Relaxed crystal structures

Mg32Si15Sb (Im-3m), relaxed in r2SCANh:
{"group": "Im-3m", "cell": {"a": 12.711}, "sites": [["Mg", "16f", 0.1318, 0.1318, 0.1318], ["Mg", "48k", 0.1245, 0.1245, 0.3764], ["Si", "6b", 0, 0.5, 0.5], ["Si", "24h", 0, 0.2506, 0.2506], ["Sb", "2a", 0, 0, 0]]}

Mg32Si15B (Im-3m), relaxed in r2SCANh:
{"group": "Im-3m", "cell": {"a": 12.593}, "sites": [["Mg", "16f", 0.1173, 0.1173, 0.1173], ["Mg", "48k", 0.1254, 0.1254, 0.3736], ["Si", "6b", 0, 0.5, 0.5], ["Si", "24h", 0, 0.2488, 0.2488], ["B", "2a", 0, 0, 0]]}

Mg32Si15P (Im-3m), no spin, relaxed in r2SCANh:
{"group": "Im-3m", "cell": {"a": 12.633}, "sites": [["Mg", "16f", 0.1263, 0.1263, 0.1263], ["Mg", "48k", 0.1251, 0.1251, 0.3749], ["Si", "6b", 0, 0.5, 0.5], ["Si", "24h", 0, 0.249, 0.249], ["P", "2a", 0, 0, 0]]}

Mg32Si15Bi (Im-3m), relaxed in r2SCANh:
{"group": "Im-3m", "cell": {"a": 12.728}, "sites": [["Mg", "16f", 0.1331, 0.1331, 0.1331], ["Mg", "48k", 0.1244, 0.1244, 0.3767], ["Si", "6b", 0, 0.5, 0.5], ["Si", "24h", 0, 0.251, 0.251], ["Bi", "2a", 0, 0, 0]]}

Mg32SnSi15 (Im-3m), relaxed in r2SCANh:
{"group": "Im-3m", "cell": {"a": 12.717}, "sites": [["Mg", "16f", 0.1292, 0.1292, 0.1292], ["Mg", "48k", 0.1247, 0.1247, 0.376], ["Sn", "2a", 0, 0, 0], ["Si", "6b", 0, 0.5, 0.5], ["Si", "24h", 0, 0.2512, 0.2512]]}

Mg32Si15As (Im-3m), relaxed in r2SCANh:
{"group": "Im-3m", "cell": {"a": 12.657}, "sites": [["Mg", "16f", 0.1277, 0.1277, 0.1277], ["Mg", "48k", 0.1248, 0.1248, 0.3754], ["Si", "6b", 0, 0.5, 0.5], ["Si", "24h", 0, 0.2495, 0.2495], ["As", "2a", 0, 0, 0]]}

Mg32GeSi15 (Im-3m), relaxed in r2SCANh:
{"group": "Im-3m", "cell": {"a": 12.667}, "sites": [["Mg", "16f", 0.1253, 0.1253, 0.1253], ["Mg", "48k", 0.125, 0.125, 0.3751], ["Ge", "2a", 0, 0, 0], ["Si", "6b", 0, 0.5, 0.5], ["Si", "24h", 0, 0.2501, 0.2501]]}

Mg32Si15C (Im-3m), relaxed in r2SCANh:
{"group": "Im-3m", "cell": {"a": 12.561}, "sites": [["Mg", "16f", 0.1167, 0.1167, 0.1167], ["Mg", "48k", 0.1256, 0.1256, 0.3733], ["Si", "6b", 0, 0.5, 0.5], ["Si", "24h", 0, 0.2474, 0.2474], ["C", "2a", 0, 0, 0]]}
